Relaxed structures from a DFT study of an O vacancy near the interface of amorphous HfO2 on amorphous Al2O3

They can include metastable forms and reference structures, such as a clean host or a free molecule. Learned potentials proposed many of the starting structures, and made any amorphous part.

A periodic cell (Al104Hf80O315, charge -2), relaxed in HSE06:
499
Lattice="11 11 0 -11 11 0 0 0 23.3476" pbc="T T T"
Al 1.508 12.696 0.046
Al -3.237 16.69 0.005
Al 3.313 18.197 0.028
O 0.744 4.509 0.103
Hf 0.025 6.548 0.166
O 0.782 15.53 0.175
Hf 0.02 17.563 0.267
Hf 1.195 20.52 0.319
Hf 1.292 9.459 0.432
Hf -6.292 13.272 0.409
O -1.302 3.022 0.502
O 3.746 5.448 0.488
O -8.601 11.186 0.494
Hf 4.754 13.302 0.455
O 3.763 16.506 0.546
O 7.106 7.231 0.58
O -3.84 7.282 0.597
O 2.444 11.236 0.622
O -1.293 14.081 0.568
Hf -2.783 12.817 0.811
Hf 8.186 12.813 0.816
Hf -6.469 10.007 0.992
Hf 4.289 9.975 1.021
O 1.686 7.484 1.11
Hf 7.961 8.935 1.078
Hf -2.884 8.955 1.067
O -0.919 8.202 1.166
O 1.733 18.635 1.156
O -1.007 19.205 1.151
O 4.387 7.814 1.3
O -6.585 7.854 1.349
O 8.576 10.964 1.474
O 0.992 1.952 1.642
O -3.571 5.005 1.595
O -2.382 10.991 1.556
O -3.537 15.962 1.606
O -4.664 9.834 1.786
O 6.262 9.833 1.788
O 1.06 13.011 1.755
Hf 5.232 5.836 1.897
Hf -5.66 5.85 1.89
O -5.96 14.724 1.913
O -0.88 5.602 2.003
O -6.603 12.104 1.955
O 5.076 14.82 1.976
O -0.829 16.64 2.022
Hf 0.036 3.772 2.114
O 4.417 12.311 2.094
Hf 0.073 14.797 2.204
O 0.824 20.9 2.306
O 0.999 9.709 2.485
O -7.623 9.937 2.629
O -3.944 12.765 2.637
O 7.069 12.779 2.624
Hf -8.676 11.736 2.71
Hf 2.782 8.184 2.878
Hf 2.445 11.772 2.872
O 1.623 4.404 2.989
O 3.616 10.108 2.958
O 1.616 15.476 3.116
Hf 2.85 19.01 3.076
Hf -0.407 19.405 3.129
Hf -0.334 8.258 3.166
O -2.567 9.011 3.176
O 8.386 9.032 3.157
Hf -2.578 5.258 3.31
O 3.812 6.354 3.266
Hf 7.305 10.874 3.334
Hf -2.596 16.275 3.33
O 3.866 17.302 3.34
Hf -3.608 10.886 3.361
O -1.476 3.464 3.516
O -4.415 6.465 3.531
O -4.434 17.465 3.502
O -1.476 14.502 3.563
O 1.16 7.085 3.682
Hf -5.721 13.677 3.662
Hf 5.291 13.674 3.672
O 1.108 18.272 3.699
O -7.537 12.845 4.071
O -1.615 6.937 4.213
O 3.483 12.91 4.235
O -1.609 17.987 4.175
O -3.911 3.972 4.341
O -9.779 11.869 4.395
O -3.946 14.977 4.351
Hf 2.497 5.297 4.475
O 8.915 11.55 4.473
O -2.057 11.554 4.521
O 1.263 11.874 4.497
O -6.523 15.328 4.497
Hf -3.545 7.941 4.749
Hf 7.431 7.943 4.738
O 6.322 9.742 4.732
O -4.653 9.759 4.728
O 4.52 15.27 4.652
Hf 2.624 16.163 4.66
O 3.153 8.443 4.951
O -7.796 8.546 4.953
O -0.246 9.124 4.998
Hf 8.357 13.493 5.031
O -0.291 20.185 4.981
Hf -2.629 13.506 5.058
O -4.575 12.597 5.186
O 6.411 12.573 5.162
O 1.859 3.577 5.499
Hf -0.243 11.088 5.494
Hf 10.727 11.129 5.464
O 1.892 14.538 5.626
Hf -5.279 16.563 5.582
Hf -5.293 5.587 5.687
O -3.256 17.049 5.734
O -3.279 6.073 5.813
O 5.706 7.561 5.845
O -5.253 7.615 5.891
Hf 4.551 9.255 5.938
Hf -6.381 9.314 6.021
Hf -8.421 12.664 5.998
O -0.945 5.116 6.144
O 1.333 6.104 6.077
Hf -0.504 7.208 6.117
O 4.126 11.246 6.117
O -6.877 11.282 6.08
O 1.324 17.086 6.059
Hf -0.484 18.204 6.07
O -0.738 2.086 6.164
O -2.443 8.623 6.249
O 8.529 8.612 6.237
Hf 2.601 12.644 6.152
O -0.734 13.064 6.186
O -0.939 16.118 6.154
O 3.8 16.914 6.487
O 3.859 5.654 6.677
O -9.623 11.047 6.791
O -6.753 13.803 6.795
O -2.895 3.175 6.9
O 1.377 11.027 6.863
O -2.869 14.196 6.907
Hf 0.645 4.136 6.981
O 4.317 13.793 7.055
Hf 0.631 15.167 7.054
Hf 5.616 12.207 7.19
Hf -5.404 12.287 7.197
O 0.902 19.239 7.309
O 0.866 8.225 7.356
O 9.878 10.644 7.408
O -1.141 10.652 7.424
O -4.743 4.981 7.545
Hf -2.581 5.109 7.49
O 7.7 11.819 7.496
O -4.71 16.009 7.483
Hf -2.586 16.129 7.495
Hf 7.898 9.836 7.601
Hf -3.12 9.876 7.581
O -3.324 11.871 7.586
Hf 2.496 6.963 7.684
O 5.859 10.094 7.704
O -5.158 10.162 7.67
Hf 2.54 18.003 7.663
O 1.618 2.442 7.797
O 3.691 8.654 7.82
O -1.434 6.926 7.886
O -7.321 8.742 7.854
O 1.583 13.442 7.874
O -1.42 17.955 7.856
Hf -1.605 1.815 8.064
Hf -1.592 12.82 8.087
Hf -6.398 15.205 8.245
Hf 0.642 20.982 8.339
O -0.935 3.814 8.42
O 1.611 5.222 8.371
Hf 0.603 9.958 8.389
O -0.932 14.825 8.432
O 1.494 16.384 8.427
O 3.851 11.736 8.706
O -7.106 11.873 8.691
Hf 4.891 15.006 8.674
O -5.152 13.61 8.797
O 5.987 13.305 8.949
O 4.065 5.978 9.329
O 4.136 16.885 9.339
O -0.016 0.849 9.358
O -2.694 9.236 9.357
O 8.405 9.257 9.393
Hf 4.297 9.848 9.399
Hf -6.718 10.006 9.437
O 0.004 11.82 9.388
O -2.658 5.476 9.541
Hf 2.232 12.641 9.63
Hf -8.815 12.705 9.612
O -2.597 16.502 9.556
O 3.267 3.515 9.695
O -8.883 10.398 9.722
O 3.167 14.515 9.698
O 1.943 7.25 9.84
O 2.115 10.279 9.762
Hf -1.631 7.348 9.878
O -0.115 8.743 9.939
Hf -1.546 18.345 9.869
O 2.281 18.335 9.947
O 0.02 19.699 9.901
O -2.15 2.185 9.984
O 5.856 8.409 10.036
O -5.259 8.527 10.028
O -2.12 13.205 10.007
Hf 2.192 5.256 10.305
Hf 2.201 16.242 10.3
O -5.135 11.075 10.395
O 0.817 3.783 10.546
Hf -1.436 4.067 10.508
O 5.819 10.882 10.478
Hf -1.399 15.058 10.538
O 0.785 14.819 10.585
Hf -5.564 13.107 10.73
O 5.616 14.944 10.794
Hf 4.711 7.029 10.923
Hf -6.508 7.189 10.861
Hf 5.623 12.846 10.898
O -0.537 6.048 11.021
O -5.455 15.104 10.986
O -0.446 17.073 11.018
O 3.625 8.769 11.133
Hf 7.274 9.594 11.094
Hf -3.803 9.679 11.065
O -7.389 9.022 11.243
O -7.361 12.482 11.247
Hf -0.822 0.867 11.281
Hf 1.495 8.813 11.286
Hf -0.779 11.83 11.313
O 3.731 12.517 11.268
Hf 1.515 19.922 11.351
O -2.672 7.913 11.498
O -2.558 18.891 11.53
O 1.235 1.451 11.602
O 1.309 12.456 11.59
O -2.71 11.26 11.765
O 8.231 11.294 11.766
O -2.784 4.433 12.034
Al -4.511 4.762 12.04
O 3.212 6.01 11.989
O -4.891 6.501 11.999
O 3.209 16.967 12.021
O -0.857 2.728 12.093
O 6.263 6.494 12.114
O 0.028 10.108 12.116
O -0.814 13.688 12.124
O -2.683 15.447 12.102
O -0.041 21.125 12.098
Al 0.85 3.183 12.222
Al 0.882 14.177 12.239
Al -4.41 15.732 12.161
O -4.557 13.077 12.596
Al -8.297 12.207 12.734
Al 2.756 12.21 12.744
O 6.474 13.069 12.723
Al -0.278 6.268 12.77
O 1.101 7.432 12.833
Al -0.228 17.28 12.774
O 1.127 18.467 12.833
Al -3.559 7.349 12.954
O -4.226 9.111 12.987
O 6.891 9.091 13.035
Al -3.42 18.343 13.029
O 0.634 4.779 13.09
O 0.651 15.776 13.118
O -8.895 10.453 13.215
O 2.153 10.483 13.245
Al -2.891 12.345 13.28
Al 8.115 12.332 13.334
O 2.217 2.912 13.352
O 2.237 13.902 13.385
O -1.957 6.334 13.549
Al 2.74 6.631 13.62
O -1.878 17.346 13.611
Al 2.741 17.616 13.639
O 4.273 11.641 13.655
O -6.793 11.663 13.661
O -1.169 11.72 13.677
O 9.82 11.745 13.669
O -4.447 4.594 13.834
Al -2.657 4.542 13.942
Al 0.356 10.66 13.876
O -4.346 15.595 13.931
Al 0.321 21.668 13.865
O -7.459 8.205 14.001
O 3.552 8.204 14.007
Al -2.563 15.535 14.024
Al -5.385 12.576 14.104
Al 5.638 12.541 14.217
O -2.375 2.813 14.289
Al -7.434 10.027 14.259
Al 3.587 10.028 14.279
O -2.363 13.787 14.291
O 4.403 5.871 14.465
O -4.001 11.497 14.473
O 7.035 11.468 14.547
O 4.362 16.879 14.499
Al -4.179 9.74 14.648
Al 1.52 4.074 14.665
O -4.258 7.302 14.72
Al 6.849 9.703 14.697
Al 1.512 15.082 14.691
O 6.788 7.307 14.776
O 0.857 1.188 14.883
Al -0.787 2.111 14.906
O 0.861 12.189 14.914
Al -0.786 13.087 14.912
Al -6.105 7.547 15.022
Al 4.916 7.531 15.023
O 1.97 5.818 15.051
Al -5.596 15.615 15.136
Al 5.378 15.618 15.126
O 1.942 16.837 15.082
O -0.174 9.624 15.213
O -0.186 20.629 15.211
O -0.17 3.796 15.319
O -5.823 9.51 15.297
O 5.187 9.499 15.3
O -0.182 14.799 15.346
O -5.767 13.808 15.351
O 5.218 13.81 15.389
O -2.78 9.181 15.584
O 8.238 9.167 15.654
O -2.592 5.191 15.769
O -7.949 10.78 15.783
O 3.086 10.82 15.788
O -2.542 16.18 15.844
Al -2.798 7.296 15.854
Al -2.774 18.29 15.93
O 2.398 3.173 15.973
Al -8.81 12.322 16.028
O 2.392 14.197 16.006
Al 2.194 12.343 16.052
O -1.027 7.066 16.174
O -1.006 18.067 16.246
Al -1.667 10.396 16.343
O -1.363 12.192 16.325
O 9.635 12.203 16.314
Al -0.781 5.161 16.401
Al 9.333 10.408 16.367
Al 0.05 8.436 16.498
Al -0.743 16.157 16.471
Al 0.063 19.451 16.506
O 4.356 7.34 16.684
O -6.67 7.368 16.688
Al 2.241 6.22 16.794
Al 2.268 17.241 16.819
O -5.131 15.852 16.886
O 5.856 15.883 16.869
Al -6.638 10.299 16.991
Al 4.363 10.303 17.005
O 1.628 7.896 17.12
Al -5.481 13.401 17.121
Al 5.503 13.403 17.157
O 1.626 18.906 17.154
Al -3.359 4.635 17.308
O 0.7 5.471 17.308
O -5.719 11.74 17.298
O 5.309 11.731 17.307
O 7.244 13.834 17.349
O -3.734 13.822 17.375
Al -3.352 15.626 17.36
O 0.74 16.473 17.374
O -3.63 7.168 17.46
O -3.619 18.136 17.515
O -0.638 9.685 17.633
O -2.98 10.944 17.601
O 8.027 10.963 17.623
Al -2.478 12.617 17.589
Al 8.508 12.644 17.562
O -0.626 20.699 17.636
O -8.528 12.528 17.735
Al 2.54 3.362 17.764
Al -5.36 7.636 17.808
Al 5.64 7.616 17.828
O 2.504 12.548 17.756
Al 2.552 14.385 17.798
O -1.438 4.326 17.885
O 3.189 5.157 17.857
O 3.21 16.179 17.896
O 5.554 9.338 18.032
O -5.436 9.353 18.038
O -1.369 15.332 17.974
O -8.022 10.053 18.197
O 2.966 10.062 18.185
Al 4.893 4.963 18.431
O -6.599 14.153 18.379
O 4.419 14.172 18.411
Al 4.923 15.988 18.451
Al 2.14 8.634 18.652
Al -4.068 10.214 18.729
Al 6.899 10.237 18.725
Al 2.127 19.649 18.685
O 1.158 3.524 18.914
Al 0.142 5.033 18.992
O -3.383 5.106 19.043
O 1.204 14.527 18.988
O -1.871 2.038 19.131
Al 0.177 16.016 19.058
O -3.337 16.081 19.095
O 5.338 6.545 19.16
O -5.652 6.594 19.166
Al -2.969 6.943 19.24
Al -8.294 11.495 19.237
O -1.826 12.989 19.152
Al -0.295 21.364 19.249
Al -0.266 10.352 19.254
Al 2.712 11.503 19.252
Al -2.966 17.933 19.289
O -1.232 6.767 19.367
O -3.264 8.829 19.497
O 7.689 8.843 19.507
O -1.247 17.832 19.53
Al -2.178 3.827 19.566
O 0.7 8.935 19.641
O -10.124 11.613 19.555
O 0.894 11.62 19.57
Al -2.141 14.775 19.61
O 0.684 19.966 19.673
O 1.167 6.228 19.87
O 3.11 7.897 19.881
O 3.07 18.917 19.943
O 1.139 17.239 19.973
O -4.212 11.389 20.125
O 6.713 11.43 20.097
Al 1.014 2.297 20.174
Al 1.035 13.288 20.248
O -5.617 15.398 20.234
O -8.234 12.987 20.258
O 2.788 12.993 20.299
O 5.366 15.454 20.256
Al 0.002 7.477 20.355
O 9.458 10.776 20.395
Al -6.998 14.194 20.369
Al 4 14.225 20.403
O -0.725 4.223 20.511
O -7.186 10.64 20.517
O 3.805 10.649 20.501
O -1.462 10.728 20.454
Al 8.27 12.275 20.535
Al 0.023 18.535 20.468
Al -2.62 12.193 20.602
O -0.689 15.157 20.584
Al 2.72 6.301 20.73
Al 2.712 17.32 20.791
O -3.109 13.968 20.881
O 7.861 14.045 20.862
Al 5.741 6.049 20.97
Al -5.252 6.11 20.975
O -3.692 6.974 20.978
O -3.735 17.966 20.983
O 3.01 4.522 21.079
Al -6.986 8.885 21.132
Al 3.995 8.885 21.096
O 3.01 15.549 21.141
Al -3.674 8.723 21.218
Al 7.247 8.7 21.205
Al -5.673 11.277 21.235
Al 5.284 11.298 21.279
O -5.907 13.219 21.393
O 5.107 13.263 21.418
O -5.292 9.353 21.473
O 5.674 9.382 21.479
Al -4.572 14.439 21.621
Al 6.411 14.503 21.641
O 4.345 6.941 21.679
O -6.657 6.98 21.71
O 0.483 2.41 21.877
O -0.122 7.879 22.045
O 0.549 13.375 21.988
Al 9.52 10.609 22.143
O 0.056 19.082 22.169
Al -0.643 3.857 22.33
Al -1.165 10.564 22.251
O 8.464 12 22.308
O -4.612 5.109 22.398
O 1.947 6.339 22.353
O 8.361 9.303 22.436
O -2.314 11.99 22.369
Al -0.592 14.85 22.404
O -4.565 16.046 22.368
O 1.952 17.377 22.429
O -2.596 9.364 22.453
O -1.609 5.438 22.723
O 3.079 8.941 22.655
O -1.555 16.512 22.741
O -7.855 8.985 22.768
Al 2.502 4.572 22.853
O -10.942 10.944 22.869
Al 2.534 15.627 22.916
O -5.822 11.366 23.003
O 5.07 11.4 23.047
O -8.159 13.809 23.191
Al 1.357 1.585 23.257
Al -3.238 5.725 23.338
Al 3.292 7.162 23.315
O -4.345 13.66 23.279
O 6.66 13.742 23.303
O 2.904 13.882 23.258
